Relaxed structures from a DFT study of W at the coincidence interface of Ru(0001) with bcc Ta(110)

They can include metastable forms and reference structures, such as a clean host or a free molecule. Learned potentials proposed many of the starting structures, and made any amorphous part.

A periodic cell (Ru83Ta40W), relaxed in r2SCAN with the first 22 atoms held:
124
Lattice="-4.0563 7.0257 0 -6.7605 -7.0257 0 -0.5443 -0.341 24.4468" pbc="T T T"
Ta -5.84 -5.061 20.402
Ta -8.843 -3.606 20.443
Ta -6.482 -2.196 20.449
Ta -9.472 -0.865 20.43
Ta -4.063 -0.865 20.43
Ta -7.08 0.648 20.432
Ta -1.671 0.648 20.432
Ta -4.488 1.965 20.402
Ta -7.491 3.42 20.443
Ta -5.131 4.83 20.449
Ru -6.695 -4.581 22.696
Ru -5.197 -2.349 22.712
Ru -7.977 -2.241 22.729
Ru -2.569 -2.241 22.729
Ru -9.255 0.135 22.736
Ru -3.846 0.135 22.736
Ru -7.994 2.344 22.735
Ru -2.585 2.344 22.735
Ru -5.344 2.445 22.696
Ru -3.846 4.677 22.712
Ru -6.494 -0.021 22.759
Ru -1.085 -0.021 22.759
Ru -6.04 -5.841 0.426
Ru -7.424 -3.499 0.421
Ru -4.712 -3.523 0.412
Ru -8.757 -1.154 0.419
Ru -6.04 -1.187 0.425
Ru -3.35 -1.153 0.418
Ru -7.372 1.164 0.442
Ru -4.689 1.185 0.426
Ru -1.964 1.164 0.442
Ru -6.072 3.526 0.42
Ru -3.36 3.503 0.412
Ru -4.687 5.838 0.424
Ru -6.052 -4.282 2.53
Ru -4.688 -1.955 2.524
Ru -7.399 -1.948 2.528
Ru -1.991 -1.947 2.525
Ru -8.745 0.395 2.529
Ru -6.037 0.387 2.532
Ru -3.337 0.395 2.528
Ru -0.629 0.386 2.53
Ru -7.402 2.735 2.526
Ru -4.701 2.744 2.529
Ru -1.994 2.733 2.527
Ru -3.336 5.07 2.524
Ru -6.045 -5.85 4.662
Ru -7.399 -3.512 4.675
Ru -4.695 -3.509 4.674
Ru -8.75 -1.168 4.669
Ru -6.041 -1.167 4.67
Ru -3.34 -1.168 4.668
Ru -7.397 1.175 4.666
Ru -4.692 1.178 4.666
Ru -1.99 1.173 4.667
Ru -6.047 3.514 4.675
Ru -3.343 3.517 4.671
Ru -4.692 5.858 4.667
Ru -6.032 -4.291 6.809
Ru -7.386 -1.952 6.812
Ru -4.681 -1.952 6.81
Ru -1.976 -1.954 6.809
Ru -8.745 0.397 6.8
Ru -6.054 0.409 6.802
Ru -3.342 0.389 6.809
Ru -0.641 0.401 6.805
Ru -7.399 2.739 6.827
Ru -4.687 2.737 6.821
Ru -1.996 2.74 6.812
Ru -3.337 5.074 6.809
Ru -6.047 -5.862 8.912
Ru -7.394 -3.526 8.923
Ru -4.699 -3.492 8.93
Ru -8.728 -1.175 8.891
Ru -6.03 -1.15 8.91
Ru -3.303 -1.18 8.899
Ru -7.425 1.18 8.932
Ru -4.698 1.168 8.918
Ru -2.013 1.186 8.917
Ru -6.04 3.507 8.933
Ru -3.343 3.536 8.928
Ru -4.684 5.868 8.914
W -7.243 -2.029 11.023
Ru -0.701 0.47 11.036
Ru -5.993 -4.369 11.088
Ru -10.059 -1.887 11.061
Ru -4.621 -1.881 11.069
Ru -8.787 0.319 11.068
Ru -3.386 0.343 11.057
Ru -6.111 0.48 11.059
Ru -4.644 2.679 11.072
Ru -7.444 2.772 11.079
Ru -2.029 2.787 11.088
Ru -5.913 5.003 11.085
Ta -6.054 2.706 13.347
Ta -7.409 -4.313 13.355
Ta -5.008 -2.959 13.368
Ta -8.068 -1.461 13.444
Ta -2.642 -1.469 13.383
Ta -10.873 -0.157 13.366
Ta -5.468 -0.174 13.377
Ta -8.448 1.325 13.379
Ta -3.046 1.322 13.375
Ta -3.662 4.067 13.367
Ta -5.927 -5.004 15.732
Ta -8.889 -3.637 15.742
Ta -9.451 -0.806 15.732
Ta -4.043 -0.806 15.733
Ta -1.584 0.586 15.74
Ta -4.576 2.018 15.729
Ta -7.533 3.401 15.731
Ta -5.13 4.815 15.744
Ta -6.478 -2.213 15.762
Ta -6.986 0.591 15.751
Ta -7.392 -4.329 18.057
Ta -4.986 -2.905 18.074
Ta -7.948 -1.527 18.076
Ta -2.539 -1.526 18.073
Ta -10.94 -0.098 18.07
Ta -5.531 -0.097 18.073
Ta -8.487 1.304 18.076
Ta -3.078 1.303 18.07
Ta -6.041 2.698 18.052
Ta -3.636 4.12 18.075

A slab (Ru83Ta40W), relaxed in r2SCAN with the first 22 atoms held:
124
Lattice="-4.0563 7.0257 0 -6.7605 -7.0257 0 0 0 34.99" pbc="T T F"
Ta -5.84 -5.061 13.443
Ta -4.488 1.965 13.443
Ta -6.482 -2.196 13.49
Ta -9.472 -0.865 13.47
Ta -4.063 -0.865 13.47
Ta -7.08 0.648 13.472
Ta -1.671 0.648 13.472
Ta -7.491 3.42 13.483
Ta -2.083 3.42 13.483
Ta -5.131 4.83 13.49
Ru -6.695 -4.581 15.737
Ru -5.344 2.445 15.737
Ru -5.197 -2.349 15.753
Ru -7.977 -2.241 15.77
Ru -2.569 -2.241 15.77
Ru -6.494 -0.021 15.8
Ru -1.085 -0.021 15.8
Ru -9.255 0.135 15.776
Ru -3.846 0.135 15.776
Ru -7.994 2.344 15.776
Ru -2.585 2.344 15.776
Ru -3.846 4.677 15.753
Ta -7.412 -4.321 6.499
Ta -4.974 -2.916 6.499
Ta -7.949 -1.507 6.504
Ta -2.541 -1.507 6.504
Ta -5.512 -0.105 6.499
Ta -0.104 -0.105 6.498
Ta -8.49 1.301 6.502
Ta -3.082 1.301 6.502
Ta -6.06 2.705 6.499
Ta -3.622 4.11 6.499
Ta -5.919 -5.018 8.765
Ta -3.484 -3.615 8.759
Ta -6.462 -2.212 8.764
Ta -9.441 -0.807 8.764
Ta -4.031 -0.807 8.764
Ta -7.002 0.596 8.765
Ta -1.593 0.596 8.765
Ta -4.567 2.007 8.765
Ta -2.132 3.411 8.759
Ta -5.11 4.814 8.764
Ta -7.392 -4.326 11.09
Ta -4.984 -2.903 11.107
Ta -7.943 -1.519 11.108
Ta -2.534 -1.519 11.108
Ta -5.528 -0.099 11.108
Ta -0.119 -0.098 11.108
Ta -8.489 1.304 11.11
Ta -3.081 1.304 11.11
Ta -6.04 2.7 11.09
Ta -3.632 4.123 11.106
Ru -6.586 -6.182 17.914
Ru -5.257 -3.865 17.906
Ru -7.97 -3.841 17.912
Ru -9.303 -1.495 17.91
Ru -6.586 -1.53 17.917
Ru -3.894 -1.495 17.912
Ru -7.916 0.821 17.933
Ru -5.234 0.844 17.916
Ru -2.509 0.821 17.933
Ru -6.617 3.186 17.913
Ru -3.905 3.161 17.909
Ru -5.234 5.496 17.916
Ru -6.599 -4.624 20.02
Ru -7.949 -2.289 20.021
Ru -5.237 -2.295 20.017
Ru -2.54 -2.289 20.023
Ru -6.586 0.044 20.025
Ru -1.176 0.046 20.023
Ru -9.293 0.056 20.021
Ru -3.886 0.055 20.026
Ru -7.951 2.392 20.018
Ru -5.248 2.402 20.026
Ru -2.542 2.393 20.023
Ru -3.884 4.729 20.019
Ru -5.243 5.517 22.149
Ru -6.592 -6.192 22.154
Ru -5.243 -3.851 22.164
Ru -7.943 -3.849 22.156
Ru -9.294 -1.506 22.151
Ru -6.592 -1.512 22.157
Ru -3.891 -1.508 22.161
Ru -7.945 0.833 22.158
Ru -5.238 0.829 22.151
Ru -2.538 0.827 22.151
Ru -6.599 3.178 22.156
Ru -3.89 3.175 22.179
Ru -6.596 -4.633 24.308
Ru -7.95 -2.292 24.302
Ru -5.243 -2.29 24.309
Ru -2.531 -2.293 24.305
Ru -9.296 0.053 24.31
Ru -6.593 0.053 24.307
Ru -3.888 0.059 24.306
Ru -1.186 0.051 24.307
Ru -7.943 2.398 24.305
Ru -5.251 2.39 24.299
Ru -2.528 2.393 24.299
Ru -3.887 4.746 24.296
Ru -6.596 -6.193 26.443
Ru -5.241 -3.854 26.444
Ru -6.601 -1.514 26.442
Ru -3.886 -1.505 26.438
Ru -7.943 0.839 26.446
Ru -5.24 0.823 26.445
Ru -6.607 3.18 26.45
Ru -7.934 -3.837 26.451
Ru -9.284 -1.506 26.451
Ru -2.542 0.826 26.451
W -3.89 3.176 26.479
Ru -5.249 5.516 26.452
Ru -6.584 -4.628 28.489
Ru -7.942 -2.287 28.499
Ru -5.24 -2.288 28.483
Ru -2.544 -2.287 28.493
Ru -6.598 0.038 28.485
Ru -3.892 0.048 28.491
Ru -1.197 0.047 28.486
Ru -9.287 0.062 28.489
Ru -7.955 2.399 28.49
Ru -5.252 2.39 28.509
Ru -2.527 2.393 28.511
Ru -3.889 4.744 28.511

A slab (Ru83Ta40W), relaxed in r2SCAN with the first 22 atoms held:
124
Lattice="-4.0563 7.0257 0 -6.7605 -7.0257 0 0 0 34.99" pbc="T T F"
Ta -5.84 -5.061 13.443
Ta -4.488 1.965 13.443
Ta -6.482 -2.196 13.49
Ta -9.472 -0.865 13.47
Ta -4.063 -0.865 13.47
Ta -7.08 0.648 13.472
Ta -1.671 0.648 13.472
Ta -7.491 3.42 13.483
Ta -2.083 3.42 13.483
Ta -5.131 4.83 13.49
Ru -6.695 -4.581 15.737
Ru -5.344 2.445 15.737
Ru -5.197 -2.349 15.753
Ru -7.977 -2.241 15.77
Ru -2.569 -2.241 15.77
Ru -6.494 -0.021 15.8
Ru -1.085 -0.021 15.8
Ru -9.255 0.135 15.776
Ru -3.846 0.135 15.776
Ru -7.994 2.344 15.776
Ru -2.585 2.344 15.776
Ru -3.846 4.677 15.753
Ta -7.412 -4.32 6.498
Ta -4.973 -2.915 6.498
Ta -7.949 -1.506 6.504
Ta -2.54 -1.506 6.503
Ta -5.511 -0.104 6.498
Ta -0.103 -0.104 6.498
Ta -8.49 1.302 6.501
Ta -3.082 1.303 6.501
Ta -6.06 2.706 6.498
Ta -3.621 4.111 6.498
Ta -5.918 -5.018 8.764
Ta -3.484 -3.614 8.758
Ta -6.462 -2.211 8.764
Ta -9.44 -0.806 8.764
Ta -4.031 -0.806 8.764
Ta -7.002 0.597 8.764
Ta -1.593 0.597 8.764
Ta -4.567 2.008 8.764
Ta -2.132 3.412 8.759
Ta -5.11 4.814 8.764
Ta -7.392 -4.326 11.09
Ta -4.984 -2.902 11.106
Ta -7.943 -1.519 11.108
Ta -2.534 -1.519 11.108
Ta -5.528 -0.098 11.107
Ta -0.119 -0.098 11.107
Ta -8.488 1.304 11.11
Ta -3.08 1.304 11.11
Ta -6.04 2.7 11.089
Ta -3.631 4.123 11.106
Ru -6.587 -6.181 17.915
Ru -5.257 -3.865 17.905
Ru -7.97 -3.841 17.913
Ru -9.304 -1.496 17.91
Ru -6.586 -1.53 17.916
Ru -3.895 -1.495 17.91
Ru -7.917 0.821 17.933
Ru -5.235 0.845 17.917
Ru -2.509 0.821 17.933
Ru -6.617 3.184 17.915
Ru -3.906 3.16 17.906
Ru -5.234 5.496 17.915
Ru -6.602 -4.624 20.022
Ru -7.95 -2.289 20.017
Ru -5.238 -2.296 20.014
Ru -2.541 -2.288 20.019
Ru -6.587 0.044 20.028
Ru -1.177 0.045 20.025
Ru -9.295 0.053 20.022
Ru -3.885 0.053 20.024
Ru -7.951 2.392 20.021
Ru -5.25 2.402 20.029
Ru -2.541 2.392 20.021
Ru -3.886 4.731 20.017
Ru -6.594 -6.193 22.159
Ru -7.947 -3.853 22.162
Ru -5.244 -3.851 22.162
Ru -9.299 -1.507 22.16
Ru -6.594 -1.513 22.157
Ru -3.892 -1.509 22.157
Ru -7.946 0.832 22.157
Ru -5.24 0.833 22.155
Ru -2.536 0.832 22.159
Ru -6.596 3.174 22.161
Ru -3.89 3.175 22.162
Ru -5.24 5.516 22.158
Ru -6.595 -4.633 24.309
Ru -7.948 -2.291 24.304
Ru -5.24 -2.288 24.304
Ru -2.531 -2.285 24.298
Ru -9.297 0.054 24.309
Ru -6.601 0.054 24.297
Ru -3.882 0.054 24.297
Ru -1.188 0.05 24.313
Ru -7.947 2.388 24.299
Ru -5.243 2.394 24.31
Ru -2.537 2.387 24.301
Ru -3.894 4.742 24.3
Ru -6.597 -6.195 26.448
Ru -7.949 -3.852 26.435
Ru -5.241 -3.85 26.433
Ru -9.296 -1.507 26.44
Ru -6.595 -1.512 26.436
Ru -3.888 -1.507 26.436
Ru -7.947 0.835 26.449
Ru -5.244 0.833 26.443
Ru -6.597 3.171 26.445
Ru -3.89 3.173 26.445
Ru -2.539 0.834 26.456
Ru -5.244 5.514 26.46
Ru -6.594 -4.631 28.489
Ru -7.958 -2.292 28.483
Ru -5.232 -2.284 28.476
Ru -2.548 -2.274 28.503
Ru -6.619 0.043 28.496
Ru -3.872 0.041 28.503
Ru -1.201 0.045 28.505
Ru -9.29 0.052 28.498
Ru -7.974 2.376 28.498
W -5.244 2.392 28.481
Ru -2.512 2.395 28.5
Ru -3.88 4.748 28.5

A slab (Ru84Ta40W), relaxed in r2SCAN with the first 22 atoms held:
125
Lattice="-4.0563 7.0257 0 -6.7605 -7.0257 0 0 0 34.99" pbc="T T F"
Ta -5.84 -5.061 13.443
Ta -4.488 1.965 13.443
Ta -6.482 -2.196 13.49
Ta -9.472 -0.865 13.47
Ta -4.063 -0.865 13.47
Ta -7.08 0.648 13.472
Ta -1.671 0.648 13.472
Ta -7.491 3.42 13.483
Ta -2.083 3.42 13.483
Ta -5.131 4.83 13.49
Ru -6.695 -4.581 15.737
Ru -5.344 2.445 15.737
Ru -5.197 -2.349 15.753
Ru -7.977 -2.241 15.77
Ru -2.569 -2.241 15.77
Ru -6.494 -0.021 15.8
Ru -1.085 -0.021 15.8
Ru -9.255 0.135 15.776
Ru -3.846 0.135 15.776
Ru -7.994 2.344 15.776
Ru -2.585 2.344 15.776
Ru -3.846 4.677 15.753
W -5.912 -5.02 4.803
Ta -4.996 -2.935 6.383
Ta -2.539 -1.504 6.439
Ta -0.079 -0.076 6.384
Ta -7.949 -1.505 6.454
Ta -5.52 -0.064 6.454
Ta -3.12 1.23 6.465
Ta -6.015 2.786 6.459
Ta -3.611 4.077 6.455
Ta -7.509 -4.295 6.571
Ta -8.383 1.282 6.578
Ta -3.474 -3.6 8.747
Ta -4.037 -0.815 8.729
Ta -5.101 4.826 8.729
Ta -6.457 -2.208 8.754
Ta -9.442 -0.806 8.754
Ta -6.971 0.587 8.817
Ta -1.603 0.585 8.752
Ta -4.565 2.008 8.754
Ta -2.162 3.425 8.809
Ta -5.917 -5.016 8.859
Ta -7.395 -4.323 11.106
Ta -4.981 -2.906 11.104
Ta -7.944 -1.517 11.109
Ta -2.532 -1.518 11.086
Ta -5.513 -0.107 11.11
Ta -0.119 -0.09 11.104
Ta -8.483 1.307 11.126
Ta -3.078 1.316 11.107
Ta -6.039 2.69 11.088
Ta -3.648 4.133 11.111
Ru -6.587 -6.182 17.916
Ru -5.257 -3.865 17.904
Ru -7.969 -3.842 17.912
Ru -9.303 -1.496 17.911
Ru -6.586 -1.53 17.916
Ru -3.895 -1.495 17.91
Ru -7.916 0.82 17.934
Ru -5.234 0.844 17.916
Ru -2.508 0.821 17.933
Ru -6.617 3.184 17.912
Ru -3.905 3.16 17.904
Ru -5.234 5.496 17.916
Ru -6.601 -4.624 20.021
Ru -7.949 -2.289 20.017
Ru -5.237 -2.296 20.015
Ru -2.54 -2.289 20.017
Ru -6.585 0.045 20.026
Ru -1.177 0.045 20.026
Ru -9.294 0.053 20.022
Ru -3.886 0.053 20.022
Ru -7.949 2.392 20.019
Ru -5.249 2.401 20.021
Ru -2.541 2.392 20.019
Ru -3.885 4.73 20.015
Ru -6.592 -6.193 22.156
Ru -7.946 -3.853 22.162
Ru -5.242 -3.852 22.161
Ru -9.298 -1.509 22.158
Ru -6.592 -1.511 22.156
Ru -3.89 -1.509 22.158
Ru -7.944 0.831 22.157
Ru -5.24 0.833 22.156
Ru -2.536 0.831 22.157
Ru -6.594 3.173 22.162
Ru -3.89 3.174 22.161
Ru -5.24 5.514 22.156
Ru -6.593 -4.632 24.305
Ru -7.945 -2.29 24.304
Ru -5.241 -2.289 24.303
Ru -2.536 -2.29 24.303
Ru -9.296 0.052 24.304
Ru -6.593 0.052 24.304
Ru -3.888 0.052 24.304
Ru -1.185 0.052 24.304
Ru -7.945 2.394 24.304
Ru -5.241 2.394 24.305
Ru -2.537 2.394 24.304
Ru -3.889 4.737 24.303
Ru -6.594 -6.193 26.437
Ru -7.946 -3.851 26.439
Ru -5.241 -3.852 26.437
Ru -9.297 -1.509 26.439
Ru -6.593 -1.51 26.439
Ru -3.889 -1.509 26.439
Ru -7.946 0.832 26.439
Ru -5.242 0.833 26.437
Ru -2.537 0.832 26.439
Ru -6.594 3.174 26.439
Ru -3.889 3.174 26.437
Ru -5.241 5.516 26.439
Ru -6.593 -4.631 28.482
Ru -7.946 -2.29 28.483
Ru -5.242 -2.289 28.482
Ru -2.537 -2.29 28.483
Ru -9.3 0.051 28.482
Ru -6.594 0.051 28.482
Ru -3.891 0.051 28.483
Ru -1.186 0.051 28.482
Ru -7.946 2.393 28.482
Ru -5.242 2.394 28.482
Ru -2.537 2.393 28.482
Ru -3.89 4.736 28.482
